Relaxed structures from a DFT study of H on N's site at the threading mixed (a+c) dislocation in GaN (P63mc)

They can include metastable forms and reference structures, such as a clean host or a free molecule. Learned potentials proposed many of the starting structures, and made any amorphous part.

The defect in the dipole's cell (Ga336HN335, charge -2), relaxed in r2SCAN:
672
Lattice="19.2073 -19.3712 2.4399 18.9034 19.3712 -3.2153 0 0 10.3674" pbc="T T T"
N 13.805 12.125 -1.965
N 21.74 9.203 -1.754
N 17.055 11.969 -1.775
N 23.381 11.981 -1.763
N 20.234 11.968 -1.701
N 15.689 14.832 -1.6
N 18.847 14.755 -1.559
N 21.994 14.751 -1.583
Ga 28.056 7.431 -1.519
Ga 13.69 10.212 -1.476
Ga 26.473 10.148 -1.366
N 20.678 17.533 -1.367
Ga 15.306 7.307 -1.345
N 17.509 17.57 -1.343
Ga 26.628 4.697 -1.165
Ga 24.929 7.409 -1.21
Ga 16.93 10.106 -1.204
Ga 23.328 10.145 -1.16
Ga 15.493 12.947 -1.168
Ga 24.974 12.905 -1.16
Ga 18.563 7.342 -1.116
Ga 21.773 7.377 -1.08
Ga 20.148 10.12 -1.106
Ga 23.509 4.64 -0.97
Ga 18.652 12.89 -1.041
Ga 21.826 12.897 -1.041
Ga 28.589 2.054 -0.873
Ga 20.333 4.607 -0.927
Ga 17.281 15.693 -0.871
Ga 20.441 15.668 -0.865
Ga 25.428 1.914 -0.775
Ga 19.12 1.826 -0.653
Ga 22.276 1.863 -0.686
Ga 35.35 0.951 -0.58
Ga 32.201 1.2 -0.626
Ga 19.122 18.446 -0.642
N 32.579 4.766 -0.372
N 7.093 4.641 -0.27
Ga 12.85 0.542 -0.129
Ga 34.169 3.748 -0.108
N 10.37 4.583 -0.098
N 8.873 7.402 -0.059
Ga 9.894 0.844 0.043
Ga 3.591 0.917 0.086
Ga 6.752 0.913 0.061
N 10.552 10.232 0.108
N 29.565 4.783 0.244
N 12.136 7.33 0.25
Ga 16.773 -3.803 0.295
Ga 5.459 3.697 0.278
Ga 8.669 3.672 0.344
N 13.747 4.406 0.437
N 27.995 7.458 0.421
Ga 7.222 6.479 0.453
N 13.769 10.168 0.493
Ga 11.939 3.586 0.574
N 15.348 7.277 0.628
N 26.427 10.173 0.578
N 12.209 -4.784 0.726
Ga 31.197 4.053 0.709
Ga 10.44 6.43 0.654
N 24.906 7.409 0.736
Ga 15.397 -6.599 0.822
N 26.599 4.681 0.777
N 18.582 7.322 0.846
N 16.956 10.11 0.762
N 23.305 10.157 0.79
N 24.929 12.939 0.788
N 15.476 12.962 0.798
N 10.658 -7.452 0.887
N 17.122 4.503 0.927
Ga 29.619 6.583 0.872
N 21.772 7.368 0.873
Ga 12.104 9.229 0.9
N 20.148 10.125 0.85
N 18.641 12.91 0.919
N 21.799 12.922 0.912
N 20.355 4.577 1.032
N 23.514 4.623 0.98
N 33.514 -1.747 1.131
N 28.635 1.996 1.079
Ga 13.684 6.302 1.051
Ga 28.037 9.256 1.059
N 17.252 15.73 1.083
N 20.405 15.705 1.088
N 7.578 -7.401 1.248
Ga 31.848 -5.765 1.21
Ga 13.848 -4.066 1.182
N 25.451 1.89 1.18
Ga 13.8 12.03 1.209
Ga 12.288 -6.596 1.334
N 9.249 -4.677 1.279
N 30.294 -0.557 1.319
N 32.237 1.295 1.315
N 15.992 1.649 1.337
N 19.143 1.782 1.305
N 22.298 1.836 1.269
Ga 26.516 6.517 1.295
Ga 15.305 9.168 1.251
Ga 24.902 9.235 1.347
N 19.092 18.489 1.312
N 27.275 -0.801 1.428
N 35.366 1.002 1.379
Ga 28.204 3.82 1.362
Ga 16.963 6.396 1.424
Ga 10.708 -9.257 1.498
N 6.203 -4.618 1.523
N 24.171 -0.915 1.52
Ga 23.382 6.472 1.508
Ga 18.541 9.187 1.45
Ga 21.744 9.213 1.477
Ga 17.007 11.967 1.462
Ga 20.212 11.964 1.53
Ga 23.38 11.979 1.472
Ga 33.254 -3.65 1.561
N 29.174 -3.461 1.641
N 11.21 -1.992 1.566
N 21.032 -0.962 1.601
Ga 15.572 3.527 1.57
Ga 25.13 3.735 1.631
Ga 20.201 6.442 1.553
Ga 21.966 14.739 1.649
Ga 15.599 14.79 1.617
N 8.081 -1.855 1.702
N 14.751 -1.366 1.691
N 17.871 -1.053 1.693
Ga 18.797 3.652 1.728
Ga 21.989 3.695 1.734
Ga 18.797 14.74 1.665
Ga 9.187 -6.516 1.79
N 26.093 -3.668 1.8
N 4.933 -1.836 1.796
Ga 35.16 -0.89 1.833
N 12.828 0.57 1.801
N 34.148 3.836 1.827
Ga 10.848 -3.829 1.856
N 22.949 -3.713 1.852
Ga 32.103 -0.663 1.884
Ga 27.109 1.047 1.879
Ga 30.336 1.381 1.945
Ga 17.48 17.53 1.886
Ga 20.648 17.51 1.86
N 19.827 -3.752 1.972
N 3.617 0.939 2.041
N 6.776 0.938 2.015
N 9.906 0.881 1.993
Ga 20.778 0.91 2.029
Ga 23.936 0.95 1.962
N 23.081 -14.732 2.135
N 21.597 -6.5 2.137
N 24.786 -6.473 2.086
Ga 28.949 -1.664 2.104
Ga 17.647 0.835 2.079
Ga 33.841 1.977 2.143
N 19.909 -14.735 2.207
N 24.832 -11.975 2.242
N 23.26 -9.241 2.224
N 28.057 -6.411 2.215
N 16.749 -3.886 2.231
Ga 7.799 -3.714 2.155
Ga 25.82 -1.792 2.212
Ga 14.649 0.582 2.239
N 5.481 3.715 2.236
N 21.631 -11.994 2.263
N 20.086 -9.263 2.337
N 26.486 -9.204 2.276
N 18.46 -6.549 2.344
Ga 4.682 -3.696 2.295
Ga 22.667 -1.844 2.296
N 8.697 3.7 2.306
N 16.786 -14.68 2.397
N 18.476 -11.988 2.43
Ga 19.521 -1.886 2.394
Ga 12.877 -1.394 2.401
Ga 9.72 -1.003 2.396
N 7.238 6.485 2.413
Ga 24.589 -4.593 2.549
Ga 27.836 -4.489 2.506
Ga 16.374 -2.04 2.513
Ga 3.383 -0.926 2.534
Ga 6.548 -0.931 2.477
N 11.966 3.599 2.528
N 31.082 3.767 2.522
Ga 19.628 -18.46 2.573
N 16.937 -9.271 2.608
Ga 21.443 -4.633 2.627
N 10.474 6.433 2.621
Ga 21.488 -15.692 2.744
Ga 11.567 1.707 2.72
Ga 5.229 1.849 2.735
Ga 8.398 1.822 2.74
N 15.343 -11.952 2.753
Ga 23.225 -7.381 2.785
Ga 26.451 -7.315 2.816
N 15.339 -6.571 2.76
Ga 18.364 -4.694 2.825
Ga 2.061 1.839 2.768
N 29.556 6.528 2.81
Ga 18.345 -15.694 2.86
Ga 20.067 -12.934 2.944
Ga 23.231 -12.911 2.85
Ga 21.696 -10.164 2.916
Ga 24.882 -10.122 2.88
Ga 20.077 -7.425 2.916
Ga 32.686 4.669 2.873
N 12.148 9.193 2.876
Ga 28.104 -10.084 3.014
N 13.794 -9.254 3.007
N 13.728 -3.784 2.999
Ga 7.109 4.617 2.95
N 13.748 6.294 3.031
N 27.987 9.23 2.999
Ga 18.552 -10.182 3.107
Ga 29.771 -7.212 3.114
N 31.48 -6.237 3.055
Ga 10.369 4.542 3.114
Ga 16.942 -12.911 3.181
N 12.215 -11.911 3.196
Ga 16.966 -7.456 3.219
N 26.461 6.476 3.238
Ga 8.855 7.388 3.151
N 15.362 9.131 3.226
N 13.895 11.942 3.16
N 12.224 -6.536 3.273
Ga 15.314 -4.734 3.317
N 28.108 3.733 3.3
N 24.876 9.219 3.293
Ga 10.494 10.197 3.306
Ga 15.419 -10.162 3.443
N 10.651 -9.219 3.44
N 16.999 6.366 3.391
N 18.566 9.177 3.41
N 21.742 9.202 3.43
N 17.044 11.964 3.425
N 23.381 11.981 3.421
N 33.254 -3.549 3.543
N 15.54 3.519 3.519
Ga 29.71 4.725 3.491
N 20.196 6.418 3.51
N 23.351 6.443 3.457
Ga 12.089 7.309 3.459
N 20.233 11.966 3.485
Ga 13.84 -12.825 3.596
N 25.064 3.687 3.578
N 15.748 14.799 3.564
N 18.865 14.751 3.62
N 22 14.75 3.6
Ga 13.846 -7.461 3.666
N 9.127 -6.472 3.733
N 18.765 3.617 3.688
N 21.942 3.654 3.689
Ga 13.776 4.427 3.67
Ga 28.057 7.431 3.665
Ga 13.74 10.104 3.735
N 10.75 -3.744 3.79
N 35.153 -0.829 3.786
N 32.11 -0.631 3.824
N 27.041 1.006 3.837
Ga 15.322 7.275 3.848
Ga 26.473 10.148 3.818
N 20.683 17.533 3.816
N 17.517 17.566 3.845
Ga 12.277 -10.127 3.867
N 23.87 0.903 3.918
N 30.284 1.305 3.887
Ga 12.361 -4.738 3.973
N 17.6 0.789 4.029
N 20.723 0.86 3.983
Ga 26.629 4.697 4.02
Ga 24.93 7.409 3.974
Ga 16.938 10.098 3.982
Ga 23.329 10.145 4.024
Ga 15.438 12.929 4.028
Ga 24.974 12.905 4.024
Ga 10.726 -7.432 4.132
Ga 31.506 -4.308 4.138
N 7.733 -3.663 4.099
N 28.856 -1.667 4.056
N 33.844 2.057 4.095
Ga 17.088 4.55 4.144
Ga 18.568 7.338 4.069
Ga 21.774 7.377 4.104
Ga 20.151 10.119 4.079
Ga 18.645 12.887 4.143
Ga 21.825 12.897 4.143
N 4.632 -3.654 4.244
N 22.603 -1.895 4.249
N 25.748 -1.838 4.169
N 14.611 0.549 4.172
Ga 23.51 4.641 4.214
N 19.463 -1.944 4.348
N 12.824 -1.326 4.336
Ga 28.59 2.053 4.311
Ga 20.336 4.606 4.258
Ga 17.311 15.682 4.326
Ga 20.45 15.666 4.32
Ga 33.514 -1.761 4.357
N 9.663 -0.951 4.355
N 6.493 -0.884 4.432
Ga 25.427 1.917 4.41
N 19.653 -18.427 4.529
Ga 7.604 -7.401 4.49
Ga 9.279 -4.702 4.524
N 24.536 -4.638 4.503
N 27.736 -4.559 4.484
N 16.369 -2.121 4.463
N 3.339 -0.884 4.487
Ga 19.123 1.823 4.532
Ga 22.277 1.863 4.497
Ga 19.128 18.446 4.543
N 21.38 -4.68 4.576
Ga 30.299 -0.584 4.573
Ga 35.349 0.95 4.603
Ga 32.196 1.204 4.556
Ga 15.975 1.723 4.561
N 21.505 -15.67 4.698
N 23.19 -7.405 4.739
Ga 27.27 -0.784 4.669
N 11.506 1.788 4.678
N 2.019 1.88 4.721
N 5.188 1.886 4.689
N 8.361 1.867 4.696
N 18.351 -15.662 4.809
N 23.235 -12.901 4.805
N 24.875 -10.132 4.839
N 26.429 -7.356 4.778
N 18.279 -4.756 4.768
Ga 6.194 -4.632 4.76
Ga 29.321 -3.483 4.845
Ga 11.159 -2.077 4.8
Ga 21.018 -0.927 4.829
Ga 24.162 -0.89 4.75
N 32.578 4.764 4.811
N 20.058 -12.919 4.893
N 21.674 -10.168 4.866
N 20.023 -7.449 4.863
Ga 8.051 -1.887 4.929
Ga 14.726 -1.284 4.929
Ga 17.858 -0.994 4.916
N 7.088 4.632 4.911
N 28.113 -10.116 4.981
Ga 26.114 -3.636 5.013
Ga 4.904 -1.857 5.025
N 16.914 -12.886 5.123
N 18.513 -10.183 5.051
N 29.763 -7.287 5.111
Ga 22.947 -3.684 5.081
Ga 12.851 0.54 5.055
Ga 34.169 3.748 5.075
N 10.37 4.577 5.085
N 8.858 7.374 5.116
N 16.892 -7.488 5.161
Ga 19.824 -3.715 5.206
Ga 9.895 0.843 5.226
Ga 6.752 0.912 5.245
Ga 18.099 -17.528 5.283
Ga 24.783 -6.438 5.304
N 15.19 -4.827 5.253
Ga 3.59 0.916 5.269
N 10.505 10.14 5.263
Ga 19.958 -14.772 5.441
Ga 23.114 -14.757 5.364
N 15.363 -10.177 5.384
Ga 21.605 -6.473 5.367
Ga 28.027 -6.367 5.403
N 29.564 4.778 5.43
N 12.134 7.32 5.435
N 13.777 -12.855 5.535
Ga 21.662 -12.003 5.496
Ga 24.842 -11.978 5.467
Ga 23.271 -9.225 5.453
Ga 26.475 -9.188 5.5
Ga 16.776 -3.804 5.479
Ga 5.456 3.692 5.461
Ga 8.668 3.669 5.528
Ga 16.86 -14.735 5.637
Ga 20.116 -9.254 5.573
N 13.769 -7.496 5.606
Ga 18.486 -6.521 5.584
N 13.751 4.403 5.624
Ga 7.212 6.463 5.637
N 27.994 7.456 5.605
Ga 18.528 -12.007 5.669
N 13.734 10.192 5.707
N 12.214 -10.154 5.806
Ga 16.987 -9.283 5.85
Ga 11.94 3.584 5.758
Ga 10.435 6.423 5.839
N 15.342 7.286 5.819
N 26.427 10.172 5.762
N 12.21 -4.784 5.91
Ga 31.197 4.049 5.895
N 24.906 7.407 5.92
N 16.944 10.111 5.945
Ga 15.411 -11.99 5.994
Ga 15.399 -6.6 6.005
Ga 31.46 -6.517 6.035
N 26.602 4.675 5.962
N 18.58 7.324 6.03
N 20.143 10.124 6.035
N 23.304 10.156 5.974
N 24.927 12.938 5.972
N 15.399 12.96 5.989
N 10.659 -7.452 6.071
N 31.951 -4.607 6.056
N 17.121 4.506 6.114
Ga 29.618 6.579 6.056
N 21.772 7.367 6.058
Ga 12.081 9.222 6.093
N 18.62 12.908 6.101
N 21.792 12.92 6.096
N 20.355 4.578 6.217
N 23.517 4.619 6.165
Ga 13.682 6.303 6.237
Ga 28.036 9.255 6.243
Ga 13.853 -9.287 6.251
N 33.559 -1.702 6.302
N 28.64 1.98 6.266
N 17.258 15.721 6.277
N 20.406 15.702 6.273
Ga 12.284 -11.953 6.439
N 7.579 -7.401 6.432
Ga 13.849 -4.067 6.365
N 25.46 1.877 6.367
Ga 15.282 9.192 6.443
Ga 13.645 12.134 6.418
Ga 12.288 -6.596 6.518
N 9.25 -4.678 6.463
N 30.312 -0.601 6.507
N 32.232 1.289 6.499
N 15.992 1.651 6.522
N 19.143 1.783 6.49
N 22.301 1.835 6.453
Ga 28.206 3.808 6.547
Ga 26.517 6.513 6.478
Ga 24.901 9.234 6.531
N 19.093 18.49 6.496
N 27.296 -0.842 6.617
N 35.374 1.013 6.562
Ga 16.958 6.403 6.61
Ga 18.532 9.192 6.634
Ga 16.964 11.975 6.626
Ga 10.708 -9.257 6.682
N 6.205 -4.618 6.707
N 11.21 -1.991 6.749
N 24.176 -0.919 6.704
Ga 20.199 6.444 6.737
Ga 23.382 6.47 6.691
Ga 21.741 9.214 6.661
Ga 20.198 11.965 6.71
Ga 23.375 11.979 6.655
Ga 33.436 -3.611 6.772
N 21.033 -0.962 6.784
Ga 15.567 3.529 6.751
Ga 25.133 3.728 6.815
Ga 21.966 14.738 6.833
Ga 15.553 14.809 6.801
N 29.253 -3.581 6.892
N 8.083 -1.855 6.885
N 14.751 -1.365 6.875
N 17.872 -1.052 6.876
Ga 18.796 3.654 6.912
Ga 21.989 3.694 6.918
Ga 18.795 14.736 6.852
Ga 9.188 -6.516 6.973
Ga 10.849 -3.829 7.04
N 22.952 -3.712 7.034
N 26.099 -3.671 6.973
N 4.935 -1.836 6.98
Ga 35.181 -0.871 7.033
N 12.828 0.571 6.984
N 34.146 3.837 7.01
Ga 20.647 17.509 7.044
Ga 32.126 -0.665 7.077
Ga 23.937 0.948 7.146
Ga 27.12 1.025 7.062
Ga 30.337 1.362 7.129
Ga 17.474 17.527 7.064
N 18.063 -17.472 7.237
N 19.828 -3.751 7.155
N 3.618 0.939 7.224
N 6.777 0.938 7.199
N 9.907 0.882 7.177
Ga 20.779 0.91 7.213
N 23.078 -14.735 7.318
N 21.593 -6.499 7.319
N 24.772 -6.475 7.262
Ga 7.801 -3.714 7.338
Ga 28.959 -1.699 7.279
Ga 17.647 0.836 7.262
Ga 33.84 1.978 7.327
N 19.907 -14.736 7.39
N 21.628 -11.996 7.446
N 24.826 -11.983 7.424
N 23.254 -9.242 7.407
N 28 -6.439 7.359
N 16.75 -3.885 7.414
Ga 25.815 -1.796 7.402
Ga 14.65 0.583 7.423
N 5.48 3.713 7.419
N 20.083 -9.263 7.52
N 26.472 -9.221 7.461
N 18.458 -6.548 7.527
Ga 4.686 -3.696 7.478
Ga 22.667 -1.843 7.48
N 8.698 3.7 7.49
N 16.786 -14.681 7.581
N 18.474 -11.988 7.614
Ga 19.521 -1.886 7.577
Ga 12.878 -1.393 7.584
Ga 9.721 -1.002 7.58
N 7.232 6.477 7.597
Ga 24.581 -4.596 7.729
Ga 27.747 -4.532 7.696
Ga 30.881 -4.453 7.689
Ga 16.374 -2.039 7.697
Ga 3.385 -0.926 7.718
Ga 6.549 -0.931 7.661
N 11.966 3.602 7.712
N 31.083 3.768 7.708
Ga 19.628 -18.46 7.757
N 16.936 -9.271 7.792
Ga 21.443 -4.633 7.81
N 10.472 6.437 7.805
Ga 21.486 -15.693 7.928
N 15.342 -11.953 7.936
N 15.338 -6.571 7.944
Ga 11.568 1.709 7.905
Ga 5.23 1.848 7.919
Ga 8.399 1.823 7.924
Ga 18.344 -15.696 8.043
Ga 23.226 -12.915 8.034
Ga 23.214 -7.383 7.969
Ga 26.411 -7.334 8.003
N 31.247 -6.439 7.961
Ga 18.364 -4.694 8.009
Ga 2.062 1.839 7.952
N 29.556 6.528 7.993
Ga 20.065 -12.935 8.127
Ga 21.692 -10.166 8.1
Ga 24.868 -10.132 8.067
Ga 20.074 -7.424 8.1
Ga 7.108 4.614 8.136
Ga 32.686 4.67 8.058
N 12.122 9.226 8.068
Ga 28.072 -10.132 8.212
N 13.793 -9.254 8.191
N 13.728 -3.784 8.182
N 13.74 6.31 8.215
N 27.986 9.23 8.183
Ga 18.55 -10.182 8.291
Ga 29.603 -7.347 8.33
Ga 10.371 4.546 8.298
Ga 8.85 7.386 8.34
Ga 16.941 -12.911 8.365
N 12.214 -11.912 8.379
Ga 16.965 -7.456 8.402
N 26.461 6.476 8.422
N 15.327 9.185 8.411
N 12.224 -6.536 8.457
Ga 15.314 -4.734 8.5
N 28.107 3.731 8.483
N 24.875 9.219 8.477
Ga 10.472 10.257 8.491
Ga 15.418 -10.163 8.627
N 10.65 -9.22 8.624
N 16.986 6.383 8.575
N 23.349 6.442 8.641
Ga 12.084 7.335 8.641
N 18.558 9.182 8.594
N 33.301 -3.518 8.674
N 15.536 3.526 8.7
Ga 29.709 4.725 8.674
N 20.193 6.42 8.693
Ga 13.839 -12.827 8.78
Ga 13.846 -7.461 8.85
N 25.065 3.685 8.761
N 9.126 -6.472 8.916
N 18.76 3.622 8.871
N 21.94 3.655 8.872
Ga 13.773 4.438 8.852
N 10.75 -3.744 8.974
N 35.151 -0.82 8.983
N 32.111 -0.633 9.016
N 27.044 0.997 9.016
Ga 12.276 -10.128 9.051
N 23.869 0.901 9.101
N 30.279 1.3 9.066
Ga 12.361 -4.738 9.156
N 28.867 -1.686 9.225
N 17.598 0.792 9.212
N 20.721 0.862 9.166
Ga 10.725 -7.432 9.315
H 30.533 -3.966 9.334
N 7.732 -3.663 9.283
N 33.844 2.059 9.277
Ga 17.081 4.56 9.324
N 4.632 -3.655 9.428
N 22.599 -1.894 9.432
N 25.746 -1.844 9.355
N 14.611 0.551 9.356
N 19.46 -1.943 9.531
Ga 33.498 -1.809 9.524
N 12.823 -1.324 9.519
N 9.663 -0.95 9.539
N 27.677 -4.592 9.646
N 16.368 -2.12 9.646
N 6.493 -0.884 9.616
N 19.655 -18.427 9.713
Ga 7.603 -7.401 9.674
Ga 9.279 -4.702 9.707
N 24.514 -4.641 9.682
N 3.339 -0.884 9.671
Ga 15.973 1.727 9.743
N 21.371 -4.68 9.759
Ga 30.298 -0.578 9.759
N 21.505 -15.67 9.881
N 23.169 -7.408 9.923
Ga 6.194 -4.632 9.944
Ga 24.16 -0.89 9.937
Ga 27.267 -0.784 9.857
N 11.506 1.79 9.862
N 2.02 1.881 9.905
N 5.189 1.889 9.874
N 8.36 1.869 9.88
N 18.352 -15.659 9.992
N 23.232 -12.903 9.989
N 24.863 -10.138 10.023
N 20.015 -7.45 10.047
N 26.371 -7.361 9.964
N 18.275 -4.756 9.952
Ga 11.158 -2.077 9.984
Ga 21.015 -0.926 10.013
N 20.056 -12.919 10.076
N 21.669 -10.17 10.05
Ga 8.05 -1.886 10.113
Ga 14.725 -1.283 10.113
Ga 17.856 -0.992 10.099
N 18.51 -10.184 10.235
N 28.091 -10.138 10.174
N 29.571 -7.343 10.227
Ga 26.079 -3.644 10.218
Ga 29.123 -3.432 10.154
Ga 4.903 -1.857 10.209
N 16.913 -12.886 10.307
N 16.889 -7.489 10.345
Ga 22.934 -3.682 10.267
N 15.188 -4.827 10.437
Ga 19.818 -3.714 10.39
Ga 18.104 -17.522 10.468
Ga 23.114 -14.758 10.548
Ga 24.755 -6.441 10.494
Ga 19.959 -14.771 10.625
N 15.361 -10.177 10.568
Ga 23.265 -9.226 10.637
Ga 21.594 -6.473 10.552
Ga 27.987 -6.394 10.604
N 13.777 -12.854 10.719
Ga 21.66 -12.004 10.68
Ga 24.839 -11.981 10.651
Ga 26.466 -9.19 10.679
Ga 16.859 -14.735 10.821
Ga 20.112 -9.254 10.757
N 13.768 -7.496 10.789
Ga 18.481 -6.521 10.769
Ga 18.527 -12.007 10.853
N 12.213 -10.153 10.99
Ga 16.986 -9.283 11.034
Ga 15.41 -11.99 11.178
Ga 13.852 -9.287 11.435
Ga 12.284 -11.953 11.622
N 18.065 -17.468 12.422
